Relaxed structures from a DFT study of interstitial O near the interface of amorphous HfO2 on amorphous In3GaZn2O8

They can include metastable forms and reference structures, such as a clean host or a free molecule. Learned potentials proposed many of the starting structures, and made any amorphous part.

A periodic cell (Ga10Hf40In30O161Zn20), relaxed in r2SCAN:
261
Lattice="11 0 0 0 11 0 0 0 26.6804" pbc="T T T"
O 4.337 5.737 0.325
In 1.726 9.252 0.265
O 5.076 0.001 0.508
Ga 0.838 4.083 0.745
O 3.474 8.257 0.726
O 10.509 5.392 0.905
In 9.627 1.832 0.957
Zn 5.08 1.868 1.082
O 0.401 7.785 1.126
O 7.007 5.293 1.428
Zn 6.906 7.383 1.425
O 7.421 9.655 1.481
O 8.853 7.335 1.579
In 9.618 9.383 1.797
O 0.585 2.611 1.91
O 0.707 10.211 1.905
In 1.883 0.955 1.998
O 1.942 5.045 1.989
In 4.869 9.501 1.958
In 3.664 6.498 2.114
Zn 7.231 0.412 2.295
In 8.888 5.258 2.341
O 3.579 2.157 2.413
Ga 0.738 6.455 2.404
O 9.244 0.401 2.479
O 6.434 2.267 2.514
Zn 5.934 4.109 2.464
O 9.149 3.194 2.764
O 5.39 7.602 2.759
O 3.139 10.409 2.931
Zn 3.038 3.791 3.301
O 2.122 7.337 3.29
O 4.608 5.014 3.469
O 5.794 10.702 3.539
O 10.515 5.912 3.663
In 1.547 9.247 3.705
Zn 4.258 0.857 3.827
O 10.271 9.084 3.889
Zn 7.76 2.435 3.978
In 0.008 3.389 3.982
O 0.718 1.275 4.248
O 7.901 5.61 4.241
In 9.968 0.129 4.515
In 5.784 6.573 4.665
In 9.251 7.369 4.675
O 1.876 3.924 4.805
O 8.024 0.688 4.941
O 7.295 8.092 4.858
In 6.655 9.941 5.317
O 3.53 1.357 5.483
O 9.81 3.646 5.642
O 7.07 3.089 5.693
O 3.858 6.905 5.675
O 1.866 9.283 5.753
Ga 8.102 4.645 5.865
In 1.57 1.199 6.224
In 2.643 5.251 6.229
O 4.761 9.709 6.32
O 6.332 5.505 6.367
O 10.696 0.061 6.511
Ga 3.374 8.465 6.523
O 9.912 7.94 6.551
Ga 4.28 0.412 6.899
Zn 5.517 3.582 6.895
In 7.658 1.42 6.97
Zn 0.334 9.178 6.963
O 7.491 10.345 7.191
O 5.591 1.565 7.42
O 1.026 5.547 7.443
O 3.841 4.224 7.53
O 8.845 5.308 7.451
In 10.611 3.981 7.665
O 2.747 0.306 7.878
O 0.903 2.274 7.942
Ga 9.167 7.05 7.939
O 9.116 2.319 8.088
Zn 6.37 6.064 8.172
O 2.869 8.097 8.263
In 10.382 0.592 8.565
O 7.559 7.557 8.739
O 6.359 4.073 8.805
O 0.522 9.755 8.839
Zn 1.488 6.734 8.948
In 7.059 9.688 9.084
O 10.441 7.019 9.279
Zn 5.443 1.32 9.431
Zn 2.189 1.929 9.389
In 2.649 9.808 9.507
In 4.336 4.458 9.595
O 4.987 10.383 9.563
O 7.317 1.169 9.696
In 8.052 3.355 9.741
O 9.094 10.024 9.72
O 10.099 4.23 9.797
O 5.293 6.434 9.807
O 4.03 2.436 9.95
O 2.642 5.67 10.211
Ga 10.542 8.803 10.254
O 10.513 1.183 10.53
O 2.366 0.455 10.732
O 1.346 8.041 10.705
Ga 9.841 5.9 10.77
In 7.041 7.066 10.977
O 8.043 5.256 11.133
In 3.783 7.198 11.087
O 6.661 9.095 11.134
In 8.606 0.551 11.228
O 1.718 2.958 11.261
O 9.196 7.654 11.331
Ga 5.159 10.126 11.507
In 10.654 3.016 11.587
O 3.571 9.152 11.6
O 8.533 2.674 11.742
Zn 0.868 0.377 11.922
In 3.631 1.988 12.047
O 4.123 4.195 11.97
In 2.057 4.824 12.105
O 10.82 9.707 12.095
O 10.89 5.226 12.187
O 5.47 0.862 12.251
O 5.44 6.791 12.508
In 1.357 8.35 12.783
Zn 8.122 4.213 12.865
O 8.068 10.646 12.986
In 9.169 8.766 13.111
O 10.822 1.52 13.175
Ga 5.053 5.118 13.219
O 2.596 6.612 13.184
O 2.514 0.852 13.497
O 5.247 9.803 13.693
O 6.491 4.153 13.773
O 10.734 7.483 13.882
O 1.284 3.936 13.98
Zn 5.881 7.983 14.01
Hf 6.446 0.307 14.126
O 7.745 7.697 14.087
O 4.282 2.819 14.349
Zn 3.4 10.327 14.326
O 9.229 4.567 14.409
Hf 10.994 5.572 14.393
Zn 9.821 0.732 14.713
Hf 1.237 2.034 14.677
O 2.222 8.761 14.686
O 4.382 5.434 14.947
O 5.047 1.766 15.014
O 8.126 0.342 15.374
Hf 3.137 7.012 15.353
O 0.49 10.936 15.401
Zn 8.267 6.674 15.572
O 10.476 2.436 15.666
Hf 5.74 3.889 15.687
O 4.879 8.045 15.683
O 1.498 5.911 15.856
O 5.9 10.88 16.206
O 2.406 2.245 16.323
O 7.434 2.752 16.272
O 9.988 5.936 16.261
O 3.13 10.65 16.282
Hf 9.225 3.822 16.409
O 6.868 5.443 16.359
Hf 1.347 9.732 16.679
Hf 4.275 1.119 16.989
O 7.612 7.945 17.038
Hf 5.799 8.977 17.206
Hf 7.754 0.896 17.282
O 4.66 3.315 17.293
O 2.503 7.836 17.319
O 10.785 8.287 17.372
O 0.102 4.109 17.605
Hf 0.627 6.416 17.661
O 9.458 10.685 17.664
Hf 1.96 3.299 17.934
O 9.208 2.09 18.211
O 8.569 4.638 18.183
Hf 7.04 6.027 18.312
Hf 9.02 8.803 18.328
O 5.95 1.284 18.378
O 5.284 7.46 18.433
O 4.46 10.005 18.502
O 7.21 10.028 18.531
O 1.276 10.683 18.482
O 3.341 1.906 18.744
O 2.16 5.171 18.731
Hf 10.454 0.565 19.23
O 0.859 2.136 19.152
O 5.892 4.86 19.298
Hf 5.221 3.026 19.443
Hf 9.994 3.682 19.424
Hf 3.56 8.183 19.355
O 10.646 5.877 19.497
O 8.315 7.188 19.476
O 1.45 7.724 19.743
O 9.985 9.483 19.998
Hf 2.471 0.678 20.134
Hf 5.904 10.74 20.059
O 6.795 2.496 20.529
Hf 1.496 5.784 20.639
O 3.597 6.618 20.645
O 9.778 1.946 20.693
O 8.664 4.523 20.71
O 2.691 9.71 20.738
O 4.499 1.047 20.764
O 5.066 9.077 20.899
O 0.599 0.188 21.018
O 0.433 4.002 21.043
O 4.245 3.707 21.131
Hf 9.268 6.357 21.127
Hf 0.673 9.072 21.199
O 7.335 10.694 21.406
O 2.264 1.936 21.744
O 0.075 6.985 21.883
Hf 7.485 3.508 22.025
Hf 0.267 2.155 22.087
O 8.017 7.623 22.092
Hf 4.376 5.508 22.194
O 6.388 5.218 22.379
O 2.243 5.641 22.527
Hf 3.894 9.137 22.588
Hf 4.135 2.165 22.652
Hf 8.197 9.535 22.674
O 1.949 8.567 22.824
O 10.21 9.4 22.806
O 4.17 0.036 23.122
O 8.831 5.35 23.075
O 6.181 2.373 23.266
O 8.913 2.604 23.276
O 4.792 7.373 23.268
O 4.029 4.073 23.617
O 0.586 0.679 23.73
O 0.434 3.259 23.817
Hf 7.246 6.594 23.803
Hf 1.345 6.87 23.827
O 7.259 8.654 24.27
O 8.611 10.92 24.262
Hf 9.725 4.21 24.545
O 3.214 1.852 24.565
Hf 7.522 1.704 24.682
Hf 10.503 10.25 24.701
O 6.129 0.192 24.918
O 10.923 5.912 24.9
O 3.739 9.2 24.862
O 5.754 5.796 25.003
O 2.798 6.307 25.049
O 0.58 8.503 25.245
Hf 4.121 0.124 25.26
Hf 1.17 1.897 25.269
O 8.039 3.515 25.481
O 8.401 6.273 25.486
Hf 3.862 4.309 25.591
Hf 4.48 7.382 25.596
Hf 7.273 9.897 26.087
O 10.844 0.566 26.21
O 10.595 3.123 26.199
O 9.282 9.15 26.221
O 2.166 3.517 26.278
Zn 6.756 4.685 26.306
O 5.296 3.142 26.35
Hf 10.026 7.115 26.355
O 2.386 0.313 26.508
O 7.926 0.968 26.643
O 6.038 8.289 26.567

A periodic cell (Ga10Hf40In30O161Zn20), relaxed in r2SCAN:
261
Lattice="11 0 0 0 11 0 0 0 26.6804" pbc="T T T"
O 4.339 5.751 0.329
In 1.722 9.256 0.262
O 5.075 0.005 0.513
Ga 0.831 4.085 0.746
O 3.468 8.263 0.731
O 10.503 5.394 0.905
In 9.618 1.833 0.957
Zn 5.079 1.871 1.087
O 0.401 7.785 1.123
O 7.003 5.295 1.427
Zn 6.903 7.385 1.426
O 7.419 9.658 1.483
O 8.849 7.335 1.579
In 9.612 9.382 1.796
O 0.583 2.612 1.912
O 0.7 10.21 1.902
In 1.879 0.952 1.999
O 1.94 5.049 1.981
In 4.867 9.501 1.959
In 3.66 6.503 2.119
Zn 7.225 0.411 2.3
In 8.883 5.252 2.336
O 3.576 2.152 2.415
Ga 0.731 6.453 2.401
O 9.238 0.399 2.48
O 6.427 2.262 2.528
Zn 5.938 4.106 2.463
O 9.14 3.186 2.757
O 5.388 7.602 2.76
O 3.134 10.408 2.931
Zn 3.034 3.792 3.285
O 2.112 7.333 3.294
O 4.606 5.009 3.463
O 5.791 10.694 3.542
O 10.509 5.906 3.659
In 1.542 9.244 3.698
Zn 4.259 0.854 3.827
O 10.27 9.071 3.885
Zn 7.762 2.424 3.987
In 0.006 3.373 3.972
O 0.712 1.254 4.238
O 7.89 5.59 4.236
In 9.957 0.112 4.509
In 5.788 6.559 4.659
In 9.25 7.353 4.671
O 1.869 3.924 4.785
O 7.299 8.079 4.843
O 8.019 0.673 4.95
In 6.656 9.922 5.316
O 3.531 1.334 5.49
O 9.802 3.635 5.622
O 3.856 6.893 5.645
O 7.066 3.067 5.703
O 1.876 9.284 5.747
Ga 8.091 4.63 5.862
In 1.57 1.134 6.204
In 2.64 5.246 6.204
O 4.762 9.69 6.314
O 6.332 5.501 6.37
O 10.698 0.002 6.492
Ga 3.38 8.445 6.506
O 9.915 7.903 6.551
Ga 4.285 0.388 6.904
Zn 5.513 3.551 6.877
In 7.638 1.381 6.989
Zn 0.349 9.122 6.959
O 7.489 10.301 7.198
O 5.584 1.538 7.442
O 8.844 5.283 7.445
O 3.847 4.218 7.495
O 1.043 5.519 7.452
In 10.619 3.955 7.63
O 2.753 0.269 7.89
O 0.896 2.236 7.889
Ga 9.17 7.02 7.945
O 9.125 2.288 8.061
Zn 6.385 6.041 8.184
O 2.885 8.045 8.239
In 10.361 0.526 8.524
O 6.365 4.054 8.785
O 7.564 7.516 8.765
O 0.542 9.707 8.83
Zn 1.514 6.682 8.969
In 7.057 9.635 9.103
Zn 2.202 1.87 9.302
O 10.444 6.988 9.283
Zn 5.455 1.236 9.48
In 4.341 4.426 9.548
In 2.683 9.738 9.506
O 4.997 10.287 9.582
O 7.338 1.101 9.652
In 8.06 3.33 9.693
O 10.097 4.235 9.748
O 9.099 9.963 9.709
O 4.035 2.412 9.87
O 5.32 6.381 9.863
O 2.691 5.606 10.244
Ga 10.557 8.754 10.231
O 10.537 1.111 10.468
O 2.372 0.402 10.722
O 1.389 7.977 10.675
Ga 9.829 5.864 10.778
In 7.055 7.016 11.042
O 1.739 2.944 11.144
In 3.811 7.141 11.138
In 8.607 0.507 11.215
O 8.032 5.191 11.19
O 6.702 9.058 11.214
O 9.196 7.607 11.338
In 10.703 2.975 11.463
O 8.635 2.634 11.614
O 3.582 9.094 11.638
Ga 5.179 10.072 11.584
Zn 0.832 0.327 11.847
In 3.581 1.885 11.914
O 10.857 9.641 12.049
O 5.435 0.848 12.097
O 4.096 4.037 12.145
In 2.058 4.754 12.123
O 10.896 5.18 12.168
O 5.466 6.722 12.608
In 1.385 8.292 12.755
Zn 8.165 4.044 12.858
O 10.867 1.503 13.095
In 9.169 8.779 13.089
O 8.236 10.751 13.086
O 2.673 6.558 13.169
O 6.596 2.708 13.308
Ga 4.924 5.109 13.328
O 2.619 0.985 13.569
O 5.268 9.973 13.689
O 10.748 7.449 13.839
O 1.255 3.912 13.974
O 6.355 4.003 13.987
Zn 5.908 8.155 13.978
O 7.746 7.729 14.081
Hf 6.328 0.704 14.203
Zn 3.41 10.349 14.308
O 9.129 4.6 14.403
Hf 10.958 5.543 14.368
Zn 9.706 0.7 14.522
O 2.234 8.761 14.643
Hf 1.147 2.002 14.691
O 4.323 5.312 15.061
O 5.06 2.016 15.282
O 8.017 0.649 15.373
Hf 3.125 7.042 15.379
O 0.409 10.932 15.355
O 10.382 2.452 15.603
Zn 8.255 6.709 15.571
O 4.894 8.025 15.655
O 1.475 5.928 15.811
Hf 5.65 3.933 16.032
O 9.976 5.942 16.229
O 5.866 10.84 16.213
O 2.382 2.283 16.281
O 3.087 10.642 16.264
Hf 9.217 3.856 16.431
O 6.853 5.52 16.399
O 7.374 2.897 16.513
Hf 1.292 9.749 16.663
Hf 4.239 1.105 16.934
O 7.627 7.985 17.05
Hf 5.803 8.99 17.188
Hf 7.728 0.961 17.319
O 2.476 7.848 17.28
O 10.768 8.299 17.367
O 4.378 3.557 17.498
O 0.141 4.133 17.577
Hf 0.616 6.407 17.633
O 9.436 10.73 17.65
Hf 2.055 3.337 17.923
O 9.235 2.137 18.215
O 8.632 4.727 18.2
Hf 9.023 8.853 18.337
O 5.896 1.337 18.352
Hf 7.071 6.076 18.358
O 5.288 7.456 18.436
O 4.459 9.985 18.505
O 7.195 10.071 18.543
O 1.249 10.706 18.455
O 3.328 1.846 18.716
O 2.143 5.236 18.723
Hf 10.462 0.615 19.212
O 0.886 2.183 19.15
O 5.974 4.819 19.293
Hf 10.044 3.725 19.42
Hf 3.584 8.2 19.373
Hf 5.19 3.024 19.501
O 10.66 5.913 19.504
O 8.331 7.246 19.508
O 1.473 7.77 19.762
O 9.993 9.534 19.992
Hf 2.46 0.706 20.143
Hf 5.883 10.752 20.053
O 6.796 2.475 20.542
Hf 1.507 5.825 20.636
O 9.789 1.988 20.69
O 8.683 4.538 20.713
O 3.616 6.626 20.659
O 4.494 1.082 20.771
O 2.691 9.749 20.75
O 5.051 9.085 20.9
O 0.593 0.224 21.014
O 0.45 4.038 21.054
Hf 9.281 6.373 21.14
O 4.233 3.735 21.152
Hf 0.672 9.109 21.199
O 7.301 10.688 21.415
O 2.265 1.96 21.758
O 0.081 7.014 21.889
Hf 7.497 3.516 22.012
Hf 0.269 2.185 22.088
O 8.018 7.632 22.107
Hf 4.373 5.537 22.23
O 6.389 5.226 22.38
O 2.244 5.668 22.535
Hf 3.884 9.16 22.598
Hf 4.132 2.181 22.674
Hf 8.185 9.547 22.681
O 1.944 8.594 22.832
O 10.201 9.421 22.803
O 4.17 0.054 23.13
O 8.837 5.364 23.081
O 6.18 2.392 23.271
O 8.911 2.618 23.279
O 4.787 7.397 23.277
O 4.021 4.085 23.635
O 0.582 0.693 23.731
O 0.431 3.275 23.826
Hf 7.25 6.6 23.808
Hf 1.339 6.891 23.831
O 7.256 8.661 24.279
O 8.604 10.932 24.266
O 3.21 1.861 24.577
Hf 9.72 4.221 24.553
Hf 7.517 1.716 24.682
Hf 10.497 10.262 24.698
O 6.124 0.203 24.921
O 10.921 5.925 24.903
O 3.731 9.214 24.869
O 5.748 5.808 25
O 2.792 6.323 25.055
O 0.574 8.516 25.245
Hf 4.118 0.134 25.271
Hf 1.163 1.905 25.273
O 8.036 3.522 25.489
O 8.398 6.272 25.493
Hf 3.854 4.322 25.606
Hf 4.477 7.395 25.6
Hf 7.269 9.907 26.09
O 10.839 0.573 26.212
O 10.589 3.126 26.203
O 9.277 9.157 26.222
O 2.16 3.522 26.283
Zn 6.749 4.694 26.303
O 5.288 3.153 26.363
Hf 10.021 7.123 26.357
O 2.381 0.321 26.515
O 7.918 0.975 26.646
O 6.033 8.299 26.573

A periodic cell (Ga10Hf40In30O161Zn20, charge +1, net moment 1 μB), relaxed in r2SCAN:
261
Lattice="11 0 0 0 11 0 0 0 26.6804" pbc="T T T"
O 4.338 5.752 0.327
In 1.727 9.264 0.272
O 5.088 0.006 0.506
Ga 0.835 4.094 0.749
O 3.476 8.268 0.724
O 10.502 5.399 0.899
In 9.626 1.84 0.961
Zn 5.079 1.874 1.083
O 0.406 7.79 1.127
O 7.005 5.301 1.425
Zn 6.904 7.389 1.429
O 7.418 9.666 1.485
O 8.852 7.344 1.577
In 9.613 9.39 1.797
O 0.583 2.62 1.912
O 0.699 10.219 1.904
In 1.877 0.962 1.998
O 1.94 5.057 1.987
In 4.867 9.508 1.96
In 3.661 6.508 2.118
Zn 7.225 0.416 2.308
In 8.885 5.261 2.335
O 3.576 2.162 2.41
Ga 0.736 6.463 2.41
O 9.238 0.407 2.478
O 6.429 2.269 2.515
Zn 5.933 4.114 2.457
O 9.144 3.197 2.759
O 5.388 7.609 2.761
O 3.132 10.415 2.924
Zn 3.032 3.799 3.289
O 2.119 7.345 3.295
O 4.605 5.017 3.463
O 5.783 10.705 3.545
O 10.51 5.911 3.662
In 1.541 9.255 3.7
Zn 4.25 0.865 3.822
O 10.265 9.081 3.888
Zn 7.758 2.438 3.971
In -0.001 3.386 3.98
O 0.703 1.267 4.244
O 7.894 5.605 4.239
In 9.953 0.123 4.508
In 5.778 6.566 4.661
In 9.243 7.365 4.67
O 1.866 3.922 4.791
O 8.011 0.681 4.934
O 7.289 8.083 4.869
In 6.644 9.931 5.314
O 3.505 1.338 5.481
O 9.791 3.624 5.637
O 7.055 3.082 5.685
O 3.844 6.89 5.665
O 1.862 9.298 5.752
Ga 8.091 4.637 5.858
In 1.549 1.159 6.213
In 2.624 5.24 6.217
O 4.754 9.69 6.326
O 6.322 5.495 6.364
O 10.674 0.032 6.505
Ga 3.363 8.449 6.507
O 9.911 7.909 6.554
Ga 4.262 0.393 6.885
Zn 5.501 3.571 6.873
In 7.647 1.413 6.95
Zn 0.324 9.156 6.952
O 7.484 10.336 7.193
O 5.579 1.546 7.398
O 1.012 5.507 7.449
O 3.83 4.211 7.513
O 8.829 5.278 7.457
In 10.586 3.95 7.66
O 2.739 0.289 7.891
O 0.869 2.237 7.925
Ga 9.17 7.015 7.938
O 9.093 2.295 8.095
Zn 6.363 6.04 8.169
O 2.851 8.066 8.243
In 10.346 0.562 8.551
O 7.559 7.518 8.746
O 6.343 4.057 8.809
O 0.506 9.736 8.837
Zn 1.484 6.698 8.94
In 7.05 9.634 9.066
Zn 2.171 1.889 9.334
O 10.437 6.985 9.289
Zn 5.433 1.279 9.387
In 2.636 9.763 9.495
In 4.322 4.438 9.57
O 4.98 10.342 9.559
O 7.295 1.171 9.71
O 9.074 9.994 9.718
In 8.022 3.325 9.758
O 10.06 4.202 9.806
O 5.282 6.415 9.817
O 4.009 2.402 9.883
O 2.638 5.638 10.212
Ga 10.533 8.769 10.235
O 10.483 1.156 10.524
O 2.35 0.415 10.735
O 1.367 8.026 10.686
Ga 9.816 5.862 10.782
In 7.029 7.022 10.979
In 3.776 7.164 11.104
O 6.666 9.056 11.136
In 8.573 0.517 11.218
O 1.692 2.916 11.23
O 8.017 5.209 11.192
O 9.182 7.614 11.325
Ga 5.166 10.083 11.489
In 10.628 2.991 11.585
O 3.578 9.122 11.626
O 8.517 2.634 11.779
Zn 0.816 0.356 11.87
In 3.605 1.907 11.926
O 4.107 4.126 11.97
In 2.047 4.775 12.088
O 10.819 9.668 12.072
O 5.463 0.812 12.234
O 10.885 5.192 12.187
O 5.445 6.729 12.539
In 1.366 8.321 12.764
Zn 8.052 4.147 12.918
O 8.082 10.618 12.995
In 9.172 8.735 13.09
O 10.849 1.478 13.172
Ga 5.006 5.063 13.23
O 2.606 6.57 13.171
O 2.561 0.872 13.517
O 5.269 9.774 13.722
O 6.38 4.001 13.821
O 10.744 7.458 13.866
O 1.283 3.909 13.976
Zn 5.887 7.944 14.021
Hf 6.46 0.287 14.102
O 7.756 7.707 14.112
O 4.15 2.551 14.19
Zn 3.42 10.293 14.321
O 9.204 4.553 14.418
Hf 10.992 5.548 14.377
Zn 9.828 0.695 14.709
Hf 1.219 2.021 14.7
O 2.242 8.746 14.652
O 4.996 1.778 14.948
O 4.356 5.357 14.971
Hf 3.129 7.003 15.347
O 8.12 0.39 15.372
O 0.504 10.924 15.393
Zn 8.35 6.762 15.612
O 10.476 2.423 15.666
O 4.889 8.001 15.699
Hf 5.827 4.019 15.807
O 1.5 5.897 15.843
O 5.896 10.925 16.199
O 2.421 2.253 16.323
O 7.431 2.793 16.296
O 10.009 5.94 16.25
O 3.143 10.655 16.257
Hf 9.256 3.832 16.427
O 6.895 5.545 16.38
Hf 1.362 9.738 16.7
Hf 4.271 1.116 17.026
O 7.629 7.984 17.058
Hf 5.8 9.002 17.198
Hf 7.76 0.919 17.291
O 4.677 3.292 17.265
O 2.484 7.843 17.286
O 10.783 8.305 17.372
O 0.11 4.122 17.6
Hf 0.645 6.438 17.657
O 9.468 10.724 17.665
Hf 1.965 3.32 17.933
O 9.214 2.132 18.204
O 8.581 4.687 18.172
Hf 9.037 8.848 18.346
O 5.962 1.306 18.393
Hf 7.075 6.09 18.361
O 5.309 7.512 18.453
O 4.46 10.053 18.479
O 7.213 10.061 18.523
O 1.289 10.714 18.476
O 2.172 5.189 18.723
O 3.35 1.935 18.755
Hf 10.465 0.603 19.237
O 0.871 2.167 19.157
O 5.885 4.881 19.237
Hf 9.999 3.72 19.436
Hf 3.586 8.219 19.399
Hf 5.235 3.048 19.46
O 10.662 5.906 19.49
O 8.34 7.239 19.506
O 1.477 7.757 19.746
O 10.005 9.531 19.999
Hf 5.909 10.765 20.062
Hf 2.478 0.718 20.157
O 6.811 2.537 20.532
Hf 1.511 5.811 20.64
O 3.616 6.632 20.644
O 9.783 1.983 20.691
O 8.649 4.565 20.69
O 2.697 9.749 20.749
O 4.51 1.074 20.77
O 5.054 9.096 20.884
O 0.606 0.225 21.023
O 0.427 4.039 21.049
O 4.264 3.737 21.136
Hf 9.289 6.379 21.154
Hf 0.684 9.105 21.21
O 7.336 10.704 21.405
O 2.269 1.975 21.755
O 0.096 7.014 21.881
Hf 7.505 3.539 22.04
Hf 0.265 2.184 22.105
O 8.033 7.64 22.105
Hf 4.382 5.533 22.218
O 6.396 5.242 22.38
O 2.25 5.667 22.526
Hf 3.899 9.163 22.609
Hf 4.147 2.191 22.666
Hf 8.204 9.556 22.683
O 1.96 8.594 22.83
O 10.219 9.419 22.804
O 4.177 0.063 23.125
O 8.84 5.358 23.067
O 6.196 2.397 23.261
O 8.938 2.622 23.275
O 4.804 7.399 23.265
O 4.034 4.091 23.624
O 0.588 0.703 23.731
O 0.45 3.287 23.826
Hf 7.252 6.613 23.813
Hf 1.352 6.892 23.837
O 7.263 8.673 24.272
O 8.622 10.939 24.258
O 3.224 1.874 24.574
Hf 9.734 4.229 24.558
Hf 7.534 1.716 24.683
Hf 10.51 10.267 24.708
O 6.136 0.212 24.915
O 10.93 5.932 24.899
O 3.752 9.218 24.86
O 5.757 5.814 25.002
O 2.806 6.322 25.046
O 0.587 8.52 25.246
Hf 4.128 0.143 25.268
Hf 1.177 1.912 25.276
O 8.038 3.532 25.472
O 8.412 6.278 25.48
Hf 3.861 4.321 25.602
Hf 4.486 7.397 25.605
Hf 7.272 9.914 26.094
O 10.852 0.577 26.214
O 10.594 3.129 26.199
O 9.283 9.165 26.221
O 2.165 3.53 26.285
Zn 6.754 4.692 26.305
O 5.295 3.156 26.358
Hf 10.029 7.13 26.359
O 2.391 0.325 26.51
O 7.933 0.982 26.637
O 6.046 8.298 26.567
